Relaxed structures from a DFT study of the etch step NF3(g) → F (on 1 Ge) + NF2 (near the surface, with no covalent bond to it) (NF3 breaking its N-F bond) on bare Ge(111), with adatoms and rest atoms (2×2)

They can include metastable forms and reference structures, such as a clean host or a free molecule. Learned potentials proposed many of the starting structures, and made any amorphous part.

A slab (Ge75H12), relaxed in r2SCAN+rVV10 with the first 36 atoms held:
87
Lattice="13.8561 0 0 -6.928 11.9997 0 0 0 27.5" pbc="T T F"
H 0.021 0.011 6.003
H 6.934 0.01 6
H 3.463 1.998 6.003
H 10.391 2.024 6.003
H 0.006 4.01 6
H 6.949 4.011 6.003
H 3.463 6.024 6.003
H 10.391 5.998 6.003
H 0.022 8.011 6.003
H 6.934 8.01 6
H -3.465 10.024 6.003
H 3.463 9.998 6.003
Ge 0 0 7.544
Ge 6.928 0 7.544
Ge 3.464 2 7.544
Ge 10.392 2 7.544
Ge 0 4 7.544
Ge 6.928 4 7.544
Ge -3.464 6 7.544
Ge 3.464 6 7.544
Ge 0 8 7.544
Ge 6.928 8 7.544
Ge -3.464 10 7.544
Ge 3.464 10 7.544
Ge 4.619 0 8.36
Ge 11.547 0 8.36
Ge 1.155 2 8.36
Ge 8.083 2 8.36
Ge -2.309 4 8.36
Ge 4.619 4 8.36
Ge 1.155 6 8.36
Ge 8.083 6 8.36
Ge -2.309 8 8.36
Ge 4.619 8 8.36
Ge -5.773 10 8.36
Ge 1.155 10 8.36
Ge 4.701 0.005 10.795
Ge 11.55 0.006 10.838
Ge 8.045 1.934 10.795
Ge 1.119 2.073 10.795
Ge -2.228 4.005 10.795
Ge 4.622 4.006 10.838
Ge 1.117 5.934 10.795
Ge 8.048 6.073 10.795
Ge -2.306 8.006 10.838
Ge 4.703 8.005 10.795
Ge 8.046 9.934 10.795
Ge 1.119 10.073 10.795
Ge 2.311 0.001 11.238
Ge 9.239 4.001 11.239
Ge 2.313 8.001 11.234
Ge 9.258 0.004 11.73
Ge 5.767 2.019 11.73
Ge 12.696 1.99 11.73
Ge 2.33 4.003 11.73
Ge -1.161 6.019 11.73
Ge 5.769 5.989 11.729
Ge -4.598 8.003 11.73
Ge -1.16 9.989 11.73
Ge 5.768 10.019 11.729
Ge 2.322 0.023 13.622
Ge 9.25 4.025 13.622
Ge 2.317 8.025 13.617
Ge 9.076 0.016 14.231
Ge 5.866 1.869 14.23
Ge -1.067 2.154 14.231
Ge 2.148 4.014 14.231
Ge -1.063 5.867 14.231
Ge 5.862 6.154 14.231
Ge 9.077 8.015 14.231
Ge 5.867 9.868 14.23
Ge -1.067 10.154 14.232
Ge 0.11 0.011 14.768
Ge 3.422 1.927 14.774
Ge 10.345 2.102 14.768
Ge 7.038 4.01 14.768
Ge 10.349 5.927 14.776
Ge 3.416 6.102 14.763
Ge 0.109 8.01 14.767
Ge 3.421 9.927 14.77
Ge -3.511 10.101 14.769
Ge 6.932 0.01 15.484
Ge 0.004 4.008 15.484
Ge 6.933 8.009 15.484
Ge 2.314 0.009 16.204
Ge 9.242 4.008 16.205
Ge 2.316 8.008 16.195

A slab (F3Ge75H12N), relaxed in r2SCAN+rVV10 with the first 36 atoms held:
91
Lattice="13.8561 0 0 -6.928 11.9997 0 0 0 27.5" pbc="T T F"
H 0.021 0.011 6.003
H 6.934 0.01 6
H 3.463 1.998 6.003
H 10.391 2.024 6.003
H 0.006 4.01 6
H 6.949 4.011 6.003
H 3.463 6.024 6.003
H 10.391 5.998 6.003
H 0.022 8.011 6.003
H 6.934 8.01 6
H -3.465 10.024 6.003
H 3.463 9.998 6.003
Ge 0 0 7.544
Ge 6.928 0 7.544
Ge 3.464 2 7.544
Ge 10.392 2 7.544
Ge 0 4 7.544
Ge 6.928 4 7.544
Ge -3.464 6 7.544
Ge 3.464 6 7.544
Ge 0 8 7.544
Ge 6.928 8 7.544
Ge -3.464 10 7.544
Ge 3.464 10 7.544
Ge 4.619 0 8.36
Ge 11.547 0 8.36
Ge 1.155 2 8.36
Ge 8.083 2 8.36
Ge -2.309 4 8.36
Ge 4.619 4 8.36
Ge 1.155 6 8.36
Ge 8.083 6 8.36
Ge -2.309 8 8.36
Ge 4.619 8 8.36
Ge -5.773 10 8.36
Ge 1.155 10 8.36
Ge 4.705 0.01 10.799
Ge 8.052 1.946 10.795
Ge 1.117 2.062 10.795
Ge -2.259 4.004 10.792
Ge 4.646 4.005 10.831
Ge 1.117 5.945 10.796
Ge 8.053 6.059 10.794
Ge -2.319 8.018 10.831
Ge 4.704 7.999 10.799
Ge 8.047 9.927 10.797
Ge 1.12 10.079 10.798
Ge 4.61 11.992 10.831
Ge 2.312 8.008 11.242
Ge -4.614 11.994 11.237
Ge 9.228 4.001 11.305
Ge 9.252 0.01 11.741
Ge 5.775 2.017 11.743
Ge 12.681 1.982 11.693
Ge 2.346 4.002 11.681
Ge -1.176 6.025 11.693
Ge 5.775 5.99 11.742
Ge -4.605 7.996 11.739
Ge -1.159 9.99 11.731
Ge 5.768 10.017 11.73
Ge 2.341 0 13.624
Ge 2.351 8.037 13.628
Ge 9.237 4.002 13.681
Ge 9.084 0.029 14.245
Ge 5.909 1.892 14.246
Ge 12.661 1.985 14.185
Ge 2.34 4.012 14.171
Ge -1.191 6.028 14.184
Ge 5.908 6.12 14.245
Ge 9.084 7.988 14.24
Ge 5.868 9.845 14.234
Ge -1.066 10.167 14.234
Ge 3.466 1.877 14.797
Ge -0.002 4.005 14.829
Ge 3.466 6.141 14.796
Ge 0.137 8.043 14.791
Ge 3.43 9.942 14.786
Ge -3.507 10.077 14.767
Ge -6.791 11.968 14.787
Ge 10.277 2.121 14.906
Ge 7.078 4.005 14.893
Ge 10.277 5.888 14.888
Ge 6.939 0.009 15.487
Ge 6.942 7.998 15.487
Ge 2.328 8.019 16.231
Ge -4.602 11.985 16.223
Ge 9.235 4.014 16.458
F 0.014 4.008 16.596
F -2.669 7.921 17.441
N -1.337 8.136 17.64
F -1.267 9.485 17.802

A slab (F3Ge75H12N), relaxed in r2SCAN+rVV10 with the first 36 atoms held:
91
Lattice="13.8561 0 0 -6.928 11.9997 0 0 0 27.5" pbc="T T F"
H 0.021 0.011 6.003
H 6.934 0.01 6
H 3.463 1.998 6.003
H 10.391 2.024 6.003
H 0.006 4.01 6
H 6.949 4.011 6.003
H 3.463 6.024 6.003
H 10.391 5.998 6.003
H 0.022 8.011 6.003
H 6.934 8.01 6
H -3.465 10.024 6.003
H 3.463 9.998 6.003
Ge 0 0 7.544
Ge 6.928 0 7.544
Ge 3.464 2 7.544
Ge 10.392 2 7.544
Ge 0 4 7.544
Ge 6.928 4 7.544
Ge -3.464 6 7.544
Ge 3.464 6 7.544
Ge 0 8 7.544
Ge 6.928 8 7.544
Ge -3.464 10 7.544
Ge 3.464 10 7.544
Ge 4.619 0 8.36
Ge 11.547 0 8.36
Ge 1.155 2 8.36
Ge 8.083 2 8.36
Ge -2.309 4 8.36
Ge 4.619 4 8.36
Ge 1.155 6 8.36
Ge 8.083 6 8.36
Ge -2.309 8 8.36
Ge 4.619 8 8.36
Ge -5.773 10 8.36
Ge 1.155 10 8.36
Ge 4.701 0.005 10.795
Ge 11.551 0.006 10.839
Ge 8.046 1.935 10.795
Ge 1.118 2.073 10.795
Ge -2.227 4.006 10.796
Ge 4.622 4.006 10.838
Ge 1.117 5.935 10.795
Ge 8.048 6.073 10.795
Ge -2.306 8.005 10.839
Ge 4.701 8.006 10.795
Ge 8.045 9.934 10.795
Ge 1.119 10.074 10.795
Ge 2.31 0.001 11.235
Ge 9.24 4.002 11.238
Ge 2.31 8.003 11.235
Ge 9.258 0.004 11.731
Ge 5.767 2.019 11.73
Ge 12.697 1.991 11.732
Ge 2.329 4.004 11.728
Ge -1.161 6.019 11.732
Ge 5.768 5.99 11.729
Ge -4.598 8.003 11.731
Ge -1.16 9.99 11.731
Ge 5.767 10.019 11.731
Ge 2.321 0.018 13.618
Ge 9.25 4.023 13.622
Ge 2.32 8.027 13.618
Ge 9.077 0.016 14.233
Ge 5.867 1.868 14.23
Ge -1.064 2.155 14.234
Ge 2.15 4.015 14.227
Ge -1.06 5.866 14.234
Ge 5.862 6.152 14.23
Ge 9.077 8.014 14.233
Ge 5.867 9.867 14.232
Ge -1.066 10.154 14.233
Ge 0.111 0.01 14.768
Ge 3.422 1.925 14.762
Ge 10.346 2.102 14.769
Ge 7.038 4.01 14.766
Ge 10.35 5.926 14.776
Ge 3.417 6.104 14.754
Ge 0.111 8.01 14.769
Ge 3.422 9.927 14.776
Ge -3.51 10.101 14.769
Ge 6.932 0.011 15.486
Ge 0.011 4.009 15.488
Ge 6.931 8.006 15.486
Ge 2.317 0.014 16.199
Ge 9.24 4.009 16.203
Ge 2.317 8.003 16.2
F 4.79 4.017 17.466
N 3.416 4.022 17.674
F 3.262 2.949 18.528
F 3.27 5.089 18.536

A slab (F3Ge75H12N), relaxed in r2SCAN+rVV10 with the first 36 atoms held:
91
Lattice="13.8561 0 0 -6.928 11.9997 0 0 0 27.5" pbc="T T F"
H 0.021 0.011 6.003
H 6.934 0.01 6
H 3.463 1.998 6.003
H 10.391 2.024 6.003
H 0.006 4.01 6
H 6.949 4.011 6.003
H 3.463 6.024 6.003
H 10.391 5.998 6.003
H 0.022 8.011 6.003
H 6.934 8.01 6
H -3.465 10.024 6.003
H 3.463 9.998 6.003
Ge 0 0 7.544
Ge 6.928 0 7.544
Ge 3.464 2 7.544
Ge 10.392 2 7.544
Ge 0 4 7.544
Ge 6.928 4 7.544
Ge -3.464 6 7.544
Ge 3.464 6 7.544
Ge 0 8 7.544
Ge 6.928 8 7.544
Ge -3.464 10 7.544
Ge 3.464 10 7.544
Ge 4.619 0 8.36
Ge 11.547 0 8.36
Ge 1.155 2 8.36
Ge 8.083 2 8.36
Ge -2.309 4 8.36
Ge 4.619 4 8.36
Ge 1.155 6 8.36
Ge 8.083 6 8.36
Ge -2.309 8 8.36
Ge 4.619 8 8.36
Ge -5.773 10 8.36
Ge 1.155 10 8.36
Ge 4.701 0.006 10.795
Ge 11.55 0.006 10.839
Ge 8.045 1.934 10.795
Ge 1.118 2.074 10.795
Ge -2.228 4.005 10.795
Ge 4.622 4.006 10.839
Ge 1.117 5.934 10.795
Ge 8.047 6.072 10.795
Ge -2.306 8.006 10.838
Ge 4.702 8.005 10.795
Ge 8.045 9.934 10.795
Ge 1.12 10.073 10.795
Ge 2.311 0.002 11.235
Ge 9.239 4.001 11.238
Ge 2.312 8.001 11.235
Ge 9.257 0.004 11.732
Ge 5.767 2.019 11.732
Ge 12.696 1.99 11.731
Ge 2.329 4.004 11.731
Ge -1.162 6.019 11.73
Ge 5.768 5.99 11.731
Ge -4.599 8.003 11.729
Ge -1.16 9.99 11.727
Ge 5.767 10.019 11.731
Ge 2.317 0.029 13.618
Ge 9.248 4.022 13.621
Ge 2.325 8.022 13.618
Ge 9.073 0.014 14.234
Ge 5.866 1.866 14.233
Ge -1.068 2.153 14.233
Ge 2.147 4.016 14.233
Ge -1.063 5.869 14.232
Ge 5.861 6.153 14.233
Ge 9.076 8.014 14.229
Ge 5.866 9.867 14.232
Ge -1.068 10.151 14.226
Ge 0.109 0.01 14.771
Ge 3.421 1.928 14.776
Ge 10.343 2.101 14.769
Ge 7.038 4.009 14.77
Ge 10.349 5.928 14.772
Ge 3.417 6.101 14.769
Ge 0.113 8.009 14.756
Ge 3.421 9.927 14.774
Ge -3.514 10.103 14.751
Ge 6.928 0.003 15.487
Ge 0.002 4.009 15.486
Ge 6.934 8.009 15.486
Ge 2.319 0.002 16.202
Ge 9.243 4.012 16.203
Ge 2.31 8.011 16.199
F -2.467 7.973 17.472
N -1.687 9.098 17.709
F -0.704 8.585 18.53
F -2.468 9.792 18.609

A slab (F3Ge75H12N), relaxed in r2SCAN+rVV10 with the first 36 atoms held:
91
Lattice="13.8561 0 0 -6.928 11.9997 0 0 0 27.5" pbc="T T F"
H 0.021 0.011 6.003
H 6.934 0.01 6
H 3.463 1.998 6.003
H 10.391 2.024 6.003
H 0.006 4.01 6
H 6.949 4.011 6.003
H 3.463 6.024 6.003
H 10.391 5.998 6.003
H 0.022 8.011 6.003
H 6.934 8.01 6
H -3.465 10.024 6.003
H 3.463 9.998 6.003
Ge 0 0 7.544
Ge 6.928 0 7.544
Ge 3.464 2 7.544
Ge 10.392 2 7.544
Ge 0 4 7.544
Ge 6.928 4 7.544
Ge -3.464 6 7.544
Ge 3.464 6 7.544
Ge 0 8 7.544
Ge 6.928 8 7.544
Ge -3.464 10 7.544
Ge 3.464 10 7.544
Ge 4.619 0 8.36
Ge 11.547 0 8.36
Ge 1.155 2 8.36
Ge 8.083 2 8.36
Ge -2.309 4 8.36
Ge 4.619 4 8.36
Ge 1.155 6 8.36
Ge 8.083 6 8.36
Ge -2.309 8 8.36
Ge 4.619 8 8.36
Ge -5.773 10 8.36
Ge 1.155 10 8.36
Ge 4.701 0.006 10.795
Ge 11.55 0.006 10.838
Ge 8.045 1.935 10.795
Ge 1.119 2.073 10.796
Ge -2.227 4.005 10.795
Ge 4.622 4.005 10.838
Ge 1.116 5.934 10.795
Ge 8.047 6.073 10.795
Ge -2.306 8.006 10.838
Ge 4.701 8.006 10.795
Ge 8.045 9.935 10.795
Ge 1.119 10.073 10.795
Ge 2.311 0.002 11.238
Ge 9.239 4.001 11.235
Ge 2.31 8.001 11.234
Ge 9.258 0.004 11.73
Ge 5.767 2.019 11.731
Ge 12.696 1.99 11.731
Ge 2.329 4.004 11.731
Ge -1.161 6.019 11.731
Ge 5.767 5.99 11.728
Ge -4.599 8.004 11.729
Ge -1.16 9.99 11.731
Ge 5.767 10.019 11.73
Ge 2.322 0.024 13.621
Ge 9.248 4.027 13.618
Ge 2.318 8.021 13.618
Ge 9.077 0.017 14.231
Ge 5.866 1.868 14.232
Ge -1.066 2.153 14.233
Ge 2.147 4.015 14.233
Ge -1.062 5.868 14.232
Ge 5.86 6.154 14.229
Ge 9.076 8.017 14.229
Ge 5.865 9.868 14.23
Ge -1.066 10.154 14.233
Ge 0.111 0.01 14.764
Ge 3.421 1.928 14.774
Ge 10.344 2.105 14.762
Ge 7.037 4.012 14.767
Ge 10.349 5.929 14.773
Ge 3.416 6.103 14.768
Ge 0.11 8.01 14.771
Ge 3.42 9.927 14.764
Ge -3.51 10.101 14.767
Ge 6.935 0.01 15.486
Ge 0.003 4.008 15.486
Ge 6.932 8.007 15.482
Ge 2.311 0.008 16.204
Ge 9.241 4.011 16.199
Ge 2.319 8.014 16.198
F 11.386 0.288 17.4
F 5.315 10.364 17.822
N 5 11.555 18.449
F 13.171 0.138 18.581
